Relaxed structures: I41/amd Sn(100) on Pm-3m YMg(100)

7 cells of Sn(100) on 9 of YMg(100), with [013] along [010]; the film is strained by +2.5% and −2.4% in the plane and +0.2% along its normal. The learned potential PET-MAD placed the film on the substrate, for up to three pairs of terminations. DFT then relaxed up to 6 Å on each side of the interface, with the rest of the substrate held and the rest of the film rigid, and the same atoms of each slab alone.

The interface (Mg36Sn56Y36), relaxed in r2SCAN+rVV10:
128
Lattice="-11.4074 0 0 -3.8025 -11.4074 0 0 0 38.4" pbc="T T F"
Mg -13.309 -9.507 6.947
Mg -9.507 -9.507 6.947
Mg -5.704 -9.507 6.947
Mg -9.507 -5.704 6.947
Mg -5.704 -5.704 6.947
Mg -1.902 -5.704 6.947
Mg -9.507 -1.902 6.947
Mg -5.704 -1.902 6.947
Mg -1.902 -1.902 6.947
Y -11.41 -7.605 8.89
Y -7.607 -7.605 8.89
Y -3.805 -7.605 8.89
Y -11.41 -3.803 8.89
Y -7.607 -3.803 8.89
Y -3.805 -3.803 8.89
Y -7.607 0 8.89
Y -3.805 0 8.89
Y -0.002 0 8.89
Mg -13.307 -9.507 10.801
Mg -9.505 -9.507 10.801
Mg -5.702 -9.507 10.801
Mg -13.307 -5.704 10.801
Mg -9.505 -5.704 10.801
Mg -5.702 -5.704 10.801
Mg -9.505 -1.902 10.801
Mg -5.702 -1.902 10.801
Mg -1.9 -1.902 10.801
Y -11.407 -7.605 12.675
Y -7.605 -7.605 12.675
Y -3.803 -7.605 12.675
Y -11.407 -3.803 12.675
Y -7.605 -3.803 12.675
Y -3.803 -3.803 12.675
Y -7.605 0 12.675
Y -3.803 0 12.675
Y 0 0 12.675
Mg -13.309 -9.506 14.576
Mg -9.506 -9.506 14.576
Mg -5.704 -9.506 14.576
Mg -9.506 -5.704 14.576
Mg -5.704 -5.704 14.576
Mg -1.901 -5.704 14.576
Mg -9.506 -1.901 14.576
Mg -5.704 -1.901 14.576
Mg -1.901 -1.901 14.576
Y -7.582 -7.577 16.425
Y -3.845 -7.606 16.431
Y -3.795 -0.058 16.43
Y -11.393 -11.365 16.504
Y -11.404 -7.605 16.456
Y -11.507 -3.802 16.484
Y -3.779 -3.794 16.463
Y -7.486 -3.746 16.509
Y -0.041 -0.063 16.521
Mg -9.435 -5.556 18.121
Mg -13.45 -9.469 18.309
Mg -9.273 -9.543 18.261
Mg -5.736 -9.524 18.284
Mg -9.47 -1.953 18.259
Mg -5.662 -5.666 18.38
Mg -2.148 -5.829 18.472
Mg -5.511 -1.893 18.579
Mg -2.06 -1.917 18.586
Y -11.249 -7.661 19.89
Y -11.27 -11.215 20.101
Y -11.431 -3.993 20.116
Y -7.774 -7.259 20.154
Y -10.961 -0.274 20.481
Y -4.205 -7.989 20.591
Y -7.952 -3.53 20.609
Y -7.314 -10.95 20.661
Y -4.048 -4.199 20.791
Sn -13.128 -6.123 21.567
Sn -1.884 -1.935 21.676
Sn -5.631 -1.761 21.728
Sn -9.666 -9.197 22.019
Sn -12.956 -9.321 22.083
Sn -9.838 -5.89 22.271
Sn -6.52 -5.469 22.545
Sn -6.801 -8.527 22.83
Sn -10.473 -2.797 22.824
Sn -8.33 -0.882 22.927
Sn -4.465 -10.318 22.958
Sn -3.969 -6.698 23.363
Sn -2.742 -3.908 23.669
Sn -4.203 -0.058 23.682
Sn -12.12 -8.798 24.864
Sn -10.043 -6.473 25.134
Sn -6.136 -5.526 25.617
Sn -11.308 -2.273 25.62
Sn -6.973 -1.569 25.571
Sn -7.486 -8.171 25.701
Sn -9.685 -10.223 25.754
Sn -4.704 -9.71 25.837
Sn -12.506 -4.939 25.846
Sn -13.416 -11.276 25.959
Sn -2.985 -7.234 26.03
Sn -8.678 -3.952 25.984
Sn -4.41 -3.102 25.985
Sn -2.505 -0.802 25.987
Sn -3.62 -10.383 28.707
Sn -10.293 -9.822 28.708
Sn -6.336 -8.753 28.707
Sn -13.009 -8.192 28.708
Sn -9.052 -7.123 28.707
Sn -4.318 -6.562 28.708
Sn -11.768 -5.494 28.707
Sn -7.034 -4.933 28.708
Sn -3.077 -3.864 28.707
Sn -9.75 -3.303 28.708
Sn -5.793 -2.235 28.707
Sn -1.058 -1.673 28.708
Sn -8.509 -0.605 28.707
Sn -3.775 -0.044 28.708
Sn -13.476 -11.333 31.446
Sn -4.784 -9.703 31.446
Sn -7.5 -8.073 31.446
Sn -10.216 -6.444 31.446
Sn -12.932 -4.814 31.446
Sn -4.241 -3.184 31.446
Sn -6.957 -1.555 31.446
Sn -9.184 -10.483 31.461
Sn -11.9 -8.853 31.461
Sn -3.208 -7.224 31.461
Sn -5.925 -5.594 31.461
Sn -8.641 -3.964 31.461
Sn -11.357 -2.335 31.461
Sn -2.665 -0.705 31.461

The strained slab of I41/amd Sn(100) alone (Sn56), relaxed in r2SCAN+rVV10:
56
Lattice="-11.4074 0 0 -3.8025 -11.4074 0 0 0 21.6" pbc="T T F"
Sn -7.725 -11.3 6.631
Sn -14.785 -10.49 6.624
Sn -10.443 -9.669 6.633
Sn -6.094 -8.86 6.623
Sn -13.159 -8.039 6.633
Sn -8.811 -7.23 6.622
Sn -4.468 -6.409 6.631
Sn -11.526 -5.601 6.622
Sn -7.183 -4.78 6.631
Sn -2.834 -3.972 6.624
Sn -9.9 -3.151 6.632
Sn -5.551 -2.341 6.622
Sn -1.209 -1.521 6.629
Sn -8.266 -0.712 6.622
Sn -13.263 -11.401 9.343
Sn -4.573 -9.771 9.345
Sn -7.288 -8.141 9.344
Sn -10.004 -6.511 9.343
Sn -12.72 -4.882 9.344
Sn -4.03 -3.252 9.344
Sn -6.745 -1.622 9.343
Sn -9.264 -10.37 9.357
Sn -11.981 -8.741 9.357
Sn -3.29 -7.11 9.356
Sn -6.006 -5.481 9.356
Sn -8.721 -3.852 9.357
Sn -11.438 -2.221 9.355
Sn -2.746 -0.593 9.356
Sn -3.576 -10.357 12.262
Sn -10.249 -9.796 12.263
Sn -6.292 -8.728 12.262
Sn -12.965 -8.166 12.263
Sn -9.008 -7.098 12.262
Sn -4.273 -6.537 12.263
Sn -11.724 -5.468 12.262
Sn -6.99 -4.907 12.263
Sn -3.033 -3.839 12.262
Sn -9.706 -3.278 12.263
Sn -5.749 -2.209 12.262
Sn -1.014 -1.648 12.263
Sn -8.465 -0.58 12.262
Sn -3.73 -0.018 12.263
Sn -13.431 -11.307 15.002
Sn -9.139 -10.457 15.016
Sn -4.74 -9.677 15.002
Sn -11.856 -8.828 15.016
Sn -7.456 -8.048 15.002
Sn -3.164 -7.198 15.016
Sn -10.172 -6.418 15.002
Sn -5.88 -5.569 15.016
Sn -12.888 -4.789 15.002
Sn -8.596 -3.939 15.016
Sn -4.197 -3.159 15.002
Sn -11.312 -2.309 15.016
Sn -6.913 -1.529 15.002
Sn -2.621 -0.68 15.016

The interface (Mg36Sn56Y36), relaxed in r2SCAN+rVV10:
128
Lattice="-11.4074 0 0 -3.8025 -11.4074 0 0 0 38.4" pbc="T T F"
Y -11.41 -11.405 7.123
Y -7.608 -11.405 7.123
Y -3.805 -11.405 7.123
Y -11.41 -7.603 7.123
Y -7.608 -7.603 7.123
Y -3.805 -7.603 7.123
Y -11.41 -3.8 7.123
Y -7.608 -3.8 7.123
Y -3.805 -3.8 7.123
Mg -13.309 -9.503 8.95
Mg -9.507 -9.503 8.95
Mg -5.704 -9.503 8.95
Mg -9.507 -5.701 8.95
Mg -5.704 -5.701 8.95
Mg -1.902 -5.701 8.95
Mg -9.507 -1.898 8.95
Mg -5.704 -1.898 8.95
Mg -1.902 -1.898 8.95
Y -11.412 -11.405 10.847
Y -7.609 -11.405 10.847
Y -3.807 -11.405 10.847
Y -11.412 -7.602 10.847
Y -7.609 -7.602 10.847
Y -3.807 -7.602 10.847
Y -11.412 -3.8 10.847
Y -7.609 -3.8 10.847
Y -3.807 -3.8 10.847
Mg -13.309 -9.506 12.739
Mg -9.506 -9.506 12.739
Mg -5.704 -9.506 12.739
Mg -9.506 -5.704 12.739
Mg -5.704 -5.704 12.739
Mg -1.901 -5.704 12.739
Mg -9.506 -1.901 12.739
Mg -5.704 -1.901 12.739
Mg -1.901 -1.901 12.739
Y -11.407 -7.605 14.64
Y -7.605 -7.605 14.64
Y -3.803 -7.605 14.64
Y -11.407 -3.803 14.64
Y -7.605 -3.803 14.64
Y -3.803 -3.803 14.64
Y -7.605 0 14.64
Y -3.803 0 14.64
Y 0 0 14.64
Mg -5.76 -1.863 16.407
Mg -1.794 -1.942 16.38
Mg -5.697 -9.46 16.495
Mg -9.529 -1.875 16.509
Mg -13.256 -9.43 16.609
Mg -9.556 -9.413 16.61
Mg -13.247 -5.84 16.593
Mg -5.781 -5.765 16.565
Mg -9.518 -5.769 16.688
Y -3.698 -0.122 18.011
Y -3.771 -3.766 18.147
Y -7.57 -3.614 18.256
Y -3.921 -7.667 18.425
Y -11.509 -3.813 18.448
Y -11.411 -0.087 18.398
Y -11.391 -11.329 18.485
Y -7.623 -7.702 18.701
Y -11.355 -7.557 18.991
Mg -5.7 -5.363 20.107
Mg -5.434 -1.778 20.144
Mg -5.868 -9.998 20.301
Mg -9.214 -5.236 20.317
Mg -9.53 -1.98 20.318
Mg -8.916 -10.206 20.384
Mg -2.218 -1.948 20.36
Mg -2.497 -5.691 20.498
Mg -13.616 -9.466 20.568
Sn -4.777 -7.626 21.516
Sn -9.398 -7.77 21.607
Sn -11.669 -4.268 21.602
Sn -7.315 -3.33 21.611
Sn -11.495 -0.341 21.672
Sn -11.323 -11.015 21.839
Sn -12.217 -7.4 22.335
Sn -4.243 -3.696 22.259
Sn -7.224 -6.065 22.707
Sn -4.493 -0.671 22.767
Sn -7.118 -9.323 22.965
Sn -1.721 -2.212 23.331
Sn -9.196 -1.594 23.37
Sn -3.24 -9.322 23.497
Sn -9.898 -4.468 24.171
Sn -10.279 -11.078 24.967
Sn -11.08 -7.114 25.063
Sn -4.79 -3.945 25.316
Sn -5.532 -10.326 25.636
Sn -6.984 -6.024 25.621
Sn -7.404 -2.492 25.63
Sn -8.485 -8.695 25.683
Sn -4.389 -7.602 25.743
Sn -2.214 -5.573 25.697
Sn -3.7 -1.178 25.702
Sn -12.711 -9.456 25.848
Sn -10.554 -0.499 25.799
Sn -12.012 -3.061 25.87
Sn -4.539 -10.919 28.528
Sn -11.212 -10.358 28.529
Sn -7.255 -9.29 28.528
Sn -13.928 -8.729 28.529
Sn -9.972 -7.66 28.528
Sn -5.237 -7.099 28.529
Sn -12.688 -6.031 28.528
Sn -7.953 -5.47 28.529
Sn -3.996 -4.401 28.528
Sn -10.669 -3.84 28.529
Sn -6.712 -2.771 28.528
Sn -1.978 -2.21 28.529
Sn -9.428 -1.142 28.528
Sn -4.694 -0.581 28.529
Sn -10.103 -11.02 31.282
Sn -5.704 -10.24 31.268
Sn -12.819 -9.39 31.282
Sn -8.42 -8.61 31.268
Sn -4.128 -7.76 31.282
Sn -11.136 -6.98 31.268
Sn -6.844 -6.131 31.282
Sn -2.445 -5.351 31.268
Sn -9.56 -4.501 31.282
Sn -5.16 -3.721 31.268
Sn -12.276 -2.871 31.282
Sn -7.877 -2.091 31.268
Sn -3.585 -1.242 31.282
Sn -10.593 -0.462 31.268
